Relaxed structures from a DFT study of these cases:
- N on O's site with added H near the interface of amorphous Al2O3 on amorphous InGaZn4O7
- N on O's site near the interface of amorphous Al2O3 on amorphous InGaZn4O7

They can include metastable forms and reference structures, such as a clean host or a free molecule. Learned potentials proposed many of the starting structures, and made any amorphous part.

A periodic cell (Al52Ga11HIn11NO154Zn44, charge +1, net moment 1 μB), relaxed in HSE06:
274
Lattice="11 0 0 0 11 0 0 0 25.5228" pbc="T T T"
Al 3.609 1.343 0.012
Zn 3.554 4.386 0.029
Zn 0.549 1.343 0.136
O 5.498 3.885 0.143
O 8.559 7.77 0.16
Al 10.675 4.596 0.323
Zn 2.255 6.948 0.31
Zn 5.08 8.648 0.344
Zn 10.516 7.919 0.433
Ga 6.637 0.502 0.476
In 7.566 5.85 0.649
O 6.995 9.736 0.55
O 3.188 8.826 0.75
Zn 8.619 2.3 1.376
O 2.972 5.608 1.42
O 5.992 7.226 1.403
O 3.955 1.858 1.671
O 10.437 1.568 1.792
O 7.767 3.971 2.034
O 6.86 1.374 2.08
O 10.836 4.484 2.117
O 0.835 7.617 2.11
In 7.739 8.473 2.092
In 5.712 3.199 2.209
Zn 4.444 6.538 2.34
O 8.584 6.592 2.548
Zn 1.33 5.73 2.558
Zn 2.362 8.885 2.576
Zn 10.734 10.9 2.721
O 9.538 9.394 2.884
Ga 3.065 0.962 3.027
O 1.69 10.676 3.03
Zn 0.338 2.786 3.129
O 4.869 4.877 3.258
In 8.958 4.808 3.582
Zn 10.476 7.745 3.573
O 3.79 7.918 3.608
O 6.963 9.656 3.6
O 4.398 0 3.832
Zn 6.304 0.65 3.818
O 2.171 2.439 3.777
O 5.443 2.532 4.319
O 1.954 5.46 4.428
Zn 5.286 8.976 4.378
Ga 8.656 10.078 4.531
In 3.432 3.879 4.565
O 10.309 0.181 4.738
O 10.221 3.354 4.7
Zn 5.764 5.738 4.745
O 9.979 6.244 4.944
O 0.927 8.387 4.894
Zn 2.6 7.311 5.065
Zn 1.066 10.342 5.095
O 7.562 4.991 5.218
O 7.721 0.502 5.345
O 6.367 7.378 5.456
O 8.975 8.599 5.567
Zn 4.269 0.472 5.716
In 0.389 4.835 5.742
Zn 9.513 1.642 5.827
Ga 8.154 6.84 5.768
In 6.304 3.249 6.106
O 4.624 4.677 6.052
O 2.413 0.228 6.194
O 5.162 9.766 6.168
In 10.747 7.971 6.626
O 1.794 3.579 6.693
O 3.297 7.757 6.819
Zn 6.671 10.836 6.872
O 5.39 1.493 7.013
Zn 1.519 1.661 7.028
O 8.156 2.607 6.989
Zn 5.319 8.101 7.106
H 8.481 3.5 7.272
O 0.707 6.185 7.383
Zn 2.772 9.604 7.441
O 10.678 1.5 7.611
N 8.861 7.19 7.579
O 0.784 9.45 7.557
Zn 4.752 5.198 7.939
O 6.316 4.105 8.165
Zn 2.403 6.834 8.239
O 9.067 4.586 8.431
Ga 2.074 3.853 8.52
O 5.699 6.822 8.476
O 6.854 9.873 8.507
Zn 4.255 1.175 8.565
Zn 0.074 10.838 8.641
Zn 7.457 5.682 8.717
Zn 10.048 2.902 8.787
O 2.588 2.119 8.888
Zn 6.969 2.466 8.852
Zn 10.456 5.784 8.913
O 3.863 10.305 8.905
O 3.206 5.145 9.106
In 8.316 8.598 9.102
O 0.544 4.015 9.528
O 9.542 10.164 9.714
O 5.697 1.446 9.934
O 2.441 7.723 9.898
O 8.601 2.18 10.059
Zn 5.74 10.297 10.114
O 1.214 10.984 10.247
O 7.612 7.058 10.332
O 10.545 7.01 10.374
Zn 5.587 7.29 10.359
In 2.896 9.632 10.674
Ga 8.614 0.421 10.785
In 2.15 1.71 10.982
Ga 1.182 7.267 11.12
Zn 3.515 5.118 11.223
O 4.832 8.864 11.22
Ga 5.354 2.432 11.435
Ga 8.351 3.468 11.431
O 6.584 3.85 11.383
Zn 10.826 9.998 11.401
O 7.208 10.514 11.407
O 3.688 3.192 11.498
Zn 0.439 4.417 11.471
O 9.537 4.805 11.73
Zn 8.995 6.997 11.707
O 3.517 0.338 11.816
O 4.992 6.169 11.912
O 1.243 8.844 12.05
O 9.881 0.531 12.083
O 1.763 5.759 12.089
O 0.771 2.665 12.215
O 9.43 8.709 12.62
Zn 6.453 5.301 12.805
O 8.429 2.495 13.021
Zn 4.761 7.878 12.965
Zn 7.766 9.638 13.033
O 5.605 1.617 13.168
Ga 10.237 1.974 13.192
Al 4.108 0.508 13.442
O 8.034 6.253 13.552
Zn 0.039 8.592 13.686
Zn 9.69 5.297 13.753
O 3.039 7.525 13.875
Al 2.033 6.062 14.041
Zn 4.31 3.234 14.135
O 6.394 8.355 14.082
Ga 7.047 2.352 14.223
Zn 1.605 2.662 14.18
O 2.741 4.411 14.243
O 0.218 6.662 14.182
O 3.2 1.625 14.336
O 6.197 4.057 14.35
O 4.245 9.959 14.343
O 10.489 3.714 14.372
O 0.224 1.22 14.467
O 7.222 10.686 14.623
O 1.255 9.609 14.862
Al 7.598 7.315 14.95
Al 2.873 8.894 14.962
Al 5.815 9.77 15.261
Al 0.379 10.971 15.604
O 7.787 1.877 15.839
O 9.091 7.801 15.811
O 1.789 6 15.949
Al 8.13 0.171 16.031
O 4.33 5.685 16.009
Al 0.156 6.721 16.022
O 9.712 10.402 15.973
Al 10.749 3.769 16.098
Al 5.891 4.783 16.072
O 4.611 3.238 16.179
Al 2.94 4.449 16.153
O 6.8 6.385 16.183
O 1.481 3.251 16.252
O 5.337 0.156 16.564
O 10.096 5.411 16.555
O 3.191 8.385 16.603
O 6.409 8.904 16.691
O 7.389 4.17 16.99
Al 9.732 8.941 16.979
O 0.894 0.537 17.099
Al 4.847 1.775 17.138
O 0.335 8.176 17.067
O 9.842 2.89 17.25
Al 3.527 6.491 17.42
Al 1.616 2.001 17.539
Al 8.572 5.348 17.548
Al 7.955 2.554 17.562
Al 6.427 7.45 17.777
Al 1.921 8.632 17.843
O 7.735 10.993 17.759
O 3.283 1.529 17.943
O 3.048 4.733 17.925
Al 6.082 10.238 17.989
O 6.171 2.342 18.228
O 5.044 6.527 18.421
O 7.798 6.6 18.535
O 2.43 7.183 18.632
O 9.483 9.419 18.668
O 2.223 10.023 18.837
O 1.093 2.948 18.923
O 8.796 1.896 19.094
Al 10.204 3.071 19.106
O 9.171 4.573 19.101
O 5.952 8.802 19.058
Al 8.943 0.133 19.248
Al 3.326 0.331 19.249
O 5.088 0.133 19.321
Al 2.504 4.189 19.485
Al 5.734 3.107 19.735
O 3.938 3.117 20.1
O 6.456 4.699 20.057
O 1.133 5.291 20.07
Al 8.178 5.626 20.148
Al 5.191 5.934 20.08
O 0.729 8.405 20.136
Al 10.003 8.501 20.064
O 10.668 0.246 20.257
Al 2.026 6.953 20.335
Al 1.176 10.14 20.416
O 9.318 7 20.459
O 3.569 5.581 20.631
Al 5.031 8.645 20.564
O 7.748 10.801 20.553
O 2.436 0.421 20.781
Al 6.102 0.35 20.866
O 10.535 3.024 20.94
O 3.305 8.332 20.971
O 5.89 2.072 21.152
O 5.849 7.163 21.184
Al 0.568 4.358 21.421
O 9.517 9.187 21.64
O 5.284 9.99 21.647
Al 10.74 1.421 21.663
Al 4.237 2.637 21.845
O 2.186 3.759 22.041
O 8.368 5.55 22.018
O 1.83 6.633 22.132
Al 9.017 7.298 22.183
Al 8.402 10.486 22.219
O 0.94 10.076 22.351
O 9.226 1.129 22.51
Al 3.278 5.338 22.503
Al 2.339 0.321 22.572
Al 2.971 8.069 22.736
O 3.944 1.152 22.767
O 4.705 4.086 22.811
O 1.055 1.616 22.934
O 6.828 0.325 22.974
O 10.782 4.814 22.956
O 7.625 7.936 23
Al 5.968 7.222 23.075
O 4.205 6.829 23.157
Al 8.949 4.589 23.335
O 10.426 7.491 23.261
O 7.55 3.387 23.39
Al 10.608 9.306 23.359
Al 5.057 10.564 23.37
Al 7.887 1.665 23.523
O 3.248 9.847 23.472
Al 0.805 6.359 23.64
Al 1.633 3.275 23.762
O 8.959 9.95 23.881
Al 6.036 4.224 23.987
O 2.272 5.098 24.083
O 5.747 8.873 24.068
O 6.528 5.885 24.209
O 1.921 7.874 24.196
Al 7.696 8.893 24.538
O 2.994 2.735 24.755
Al 2.107 9.57 24.983
O 5.039 0.409 25.064
O 0.38 3.178 25.086
O 9.066 4.755 25.114
O 0.289 9.543 25.07
O 8.006 1.474 25.246
O 0.341 6.161 25.418
O 2.168 0.314 25.492

A periodic cell (Al52Ga11HIn11NO154Zn44), relaxed in HSE06:
274
Lattice="11 0 0 0 11 0 0 0 25.5228" pbc="T T T"
Al 3.605 1.335 0.003
Zn 0.545 1.345 0.129
Zn 3.554 4.391 0.051
O 5.508 3.908 0.168
O 8.555 7.734 0.156
Al 10.673 4.586 0.344
Zn 2.212 6.97 0.406
Zn 5.075 8.604 0.352
Ga 6.626 0.468 0.472
Zn 10.499 7.893 0.45
O 6.994 9.702 0.556
In 7.523 5.771 0.664
O 3.192 8.841 0.766
Zn 8.595 2.26 1.396
O 2.99 5.597 1.449
O 5.964 7.183 1.395
O 3.94 1.844 1.661
O 10.428 1.539 1.76
O 7.737 3.909 2.04
O 6.824 1.335 2.068
O 10.86 4.462 2.122
O 0.893 7.579 2.139
In 7.742 8.393 2.087
In 5.681 3.174 2.278
Zn 4.472 6.481 2.423
O 8.519 6.484 2.498
Zn 1.366 5.659 2.618
Zn 2.431 8.885 2.618
Zn 10.725 10.861 2.664
O 9.566 9.312 2.881
Ga 3.077 0.968 3.041
O 1.693 10.672 2.985
Zn 0.337 2.75 3.137
O 4.88 4.856 3.377
In 8.908 4.768 3.617
Zn 10.562 7.736 3.613
O 6.994 9.553 3.598
O 3.814 7.886 3.658
Zn 6.256 0.573 3.775
O 2.178 2.422 3.809
O 4.363 10.911 3.804
O 5.361 2.445 4.329
Zn 5.332 8.908 4.411
O 1.925 5.438 4.499
Ga 8.683 10.086 4.493
O 10.201 3.32 4.643
O 10.327 0.201 4.656
In 3.427 3.839 4.729
Zn 5.895 5.595 4.889
O 0.951 8.425 4.935
O 9.865 6.337 4.957
Zn 1.085 10.392 4.999
Zn 2.595 7.278 5.114
O 7.715 0.552 5.153
O 7.584 4.63 5.26
O 6.493 7.279 5.519
Zn 4.286 0.388 5.708
Zn 9.443 1.616 5.807
In 0.292 4.8 5.812
O 9.034 8.816 5.769
Ga 8.274 7.084 5.933
In 6.427 3.061 6.118
O 5.37 9.806 6.137
O 2.411 0.161 6.192
O 4.733 4.546 6.176
O 1.849 3.57 6.657
In 10.81 8.03 6.693
H 8.896 4.388 6.799
O 3.354 7.821 6.814
Zn 6.812 0.062 6.917
O 5.243 1.511 7.01
Zn 1.562 1.664 6.966
O 7.991 2.048 7.244
Zn 5.354 8.21 7.162
O 9.732 4.336 7.293
O 0.831 6.262 7.331
O 10.737 1.374 7.489
Zn 2.753 9.606 7.486
N 8.898 7.023 7.77
O 0.839 9.348 7.806
Zn 4.856 5.099 8.037
O 6.608 4.266 8.299
Zn 2.513 6.846 8.25
Zn 9.834 2.762 8.47
Ga 1.97 3.88 8.507
O 5.576 6.885 8.514
O 6.855 9.933 8.504
Zn 4.186 1.208 8.591
Zn 10.362 5.86 8.687
Zn 7.41 5.974 8.682
Zn 0.111 10.866 8.67
O 2.511 2.157 8.934
Zn 6.971 2.469 8.875
O 3.863 10.323 8.932
In 8.362 8.67 9.005
O 3.205 5.089 9.106
O 0.344 4.072 9.379
O 9.541 10.226 9.729
O 5.649 1.51 9.936
O 2.539 7.684 9.952
O 8.662 2.27 10.083
Zn 5.759 10.342 10.114
O 1.216 0.001 10.298
O 10.568 6.899 10.353
O 7.568 7.222 10.359
Zn 5.548 7.364 10.393
In 2.891 9.645 10.697
Ga 8.628 0.488 10.787
In 2.126 1.739 11.018
Ga 1.187 7.248 11.081
Zn 3.493 5.134 11.22
Zn 0.348 4.467 11.316
O 4.837 8.941 11.275
Zn 10.81 10.014 11.405
O 7.185 10.659 11.441
Ga 5.326 2.439 11.468
Ga 8.316 3.487 11.47
O 6.55 3.851 11.454
O 3.669 3.212 11.571
Zn 9.001 7.035 11.649
O 9.466 4.854 11.725
O 3.494 0.366 11.848
O 4.968 6.196 11.925
O 1.213 8.825 12.023
O 9.877 0.549 12.11
O 1.73 5.743 12.086
O 0.727 2.747 12.185
O 9.41 8.728 12.611
Zn 6.435 5.339 12.82
Zn 4.742 7.898 12.981
Zn 7.75 9.678 13.008
O 8.422 2.517 13.055
O 5.579 1.634 13.214
Ga 10.236 2.012 13.185
Al 4.077 0.53 13.473
O 8.013 6.274 13.574
Zn 9.677 5.327 13.73
Zn 0.03 8.6 13.664
O 3.013 7.538 13.881
Al 2.004 6.071 14.02
Zn 4.294 3.251 14.129
O 6.374 8.373 14.094
Ga 7.03 2.378 14.241
Zn 1.587 2.722 14.158
O 0.2 6.684 14.191
O 2.733 4.436 14.256
O 3.165 1.65 14.362
O 10.483 3.755 14.381
O 6.184 4.082 14.37
O 4.221 9.977 14.368
O 0.228 1.261 14.461
O 7.216 10.689 14.636
O 1.238 9.627 14.85
Al 7.583 7.336 14.959
Al 2.852 8.905 14.969
Al 5.802 9.782 15.265
Al 0.376 0.001 15.587
O 9.069 7.832 15.827
O 7.769 1.889 15.856
Al 8.12 0.184 16.037
O 4.321 5.705 16.023
O 1.774 6.014 15.954
Al 0.147 6.738 16.026
O 9.712 10.435 15.979
Al 10.74 3.799 16.105
Al 5.879 4.799 16.08
O 4.598 3.256 16.19
Al 2.927 4.47 16.157
O 6.797 6.401 16.203
O 1.469 3.276 16.262
O 5.329 0.174 16.574
O 10.084 5.438 16.575
O 3.171 8.398 16.612
O 6.371 8.912 16.703
O 7.375 4.185 17.002
Al 9.729 8.97 16.979
O 0.9 0.548 17.088
Al 4.837 1.792 17.143
O 0.327 8.195 17.07
O 9.834 2.909 17.252
Al 3.513 6.505 17.431
Al 1.612 2.015 17.535
Al 7.949 2.573 17.569
Al 8.553 5.369 17.554
Al 6.414 7.462 17.789
O 7.728 10.984 17.765
O 3.037 4.746 17.935
Al 1.908 8.645 17.854
O 3.276 1.54 17.954
Al 6.067 10.248 17.996
O 6.165 2.348 18.237
O 5.029 6.542 18.435
O 7.779 6.608 18.557
O 2.415 7.194 18.643
O 9.485 9.427 18.676
O 2.211 10.034 18.85
O 1.086 2.951 18.928
O 8.794 1.897 19.091
Al 10.198 3.079 19.108
O 9.156 4.576 19.105
O 5.948 8.812 19.071
O 5.078 0.139 19.336
Al 8.934 0.135 19.253
Al 3.316 0.344 19.264
Al 2.497 4.194 19.495
Al 5.725 3.104 19.746
O 3.929 3.112 20.107
O 6.445 4.696 20.064
O 1.124 5.295 20.081
Al 5.183 5.932 20.086
O 0.724 8.411 20.149
Al 9.998 8.502 20.071
Al 8.17 5.628 20.158
O 10.662 0.249 20.268
Al 2.02 6.957 20.348
Al 1.168 10.145 20.433
O 9.321 6.997 20.465
O 3.561 5.576 20.636
Al 5.025 8.639 20.571
O 7.745 10.802 20.561
O 2.428 0.42 20.799
Al 6.098 0.346 20.884
O 10.526 3.027 20.943
O 3.302 8.323 20.982
O 5.882 2.069 21.162
O 5.849 7.158 21.185
Al 0.559 4.36 21.431
O 9.514 9.183 21.646
Al 10.733 1.426 21.672
O 5.278 9.981 21.654
Al 4.225 2.629 21.853
O 2.182 3.756 22.04
O 8.37 5.544 22.021
O 1.829 6.633 22.145
Al 9.024 7.29 22.191
Al 8.399 10.477 22.228
O 0.929 10.076 22.371
O 9.22 1.124 22.518
Al 3.275 5.33 22.511
Al 2.329 0.316 22.596
O 3.937 1.142 22.775
O 4.699 4.076 22.814
Al 2.974 8.053 22.755
O 1.048 1.621 22.936
O 6.822 0.316 22.968
O 10.776 4.814 22.964
O 7.627 7.931 22.999
Al 5.971 7.21 23.077
O 4.21 6.812 23.154
Al 8.941 4.585 23.348
O 10.434 7.486 23.267
O 7.54 3.377 23.395
Al 10.605 9.298 23.379
Al 5.05 10.541 23.378
Al 7.878 1.656 23.531
O 3.246 9.826 23.471
Al 0.817 6.353 23.665
Al 1.637 3.279 23.771
O 8.955 9.939 23.891
Al 6.025 4.213 23.997
O 2.268 5.089 24.085
O 5.741 8.854 24.071
O 6.537 5.869 24.193
O 1.939 7.849 24.229
Al 7.698 8.87 24.551
O 3.01 2.741 24.752
Al 2.108 9.554 24.994
O 5.03 0.391 25.057
O 0.388 3.181 25.086
O 9.064 4.732 25.123
O 0.287 9.513 25.091
O 7.994 1.447 25.246
O 2.157 0.316 25.433
O 0.334 6.154 25.432
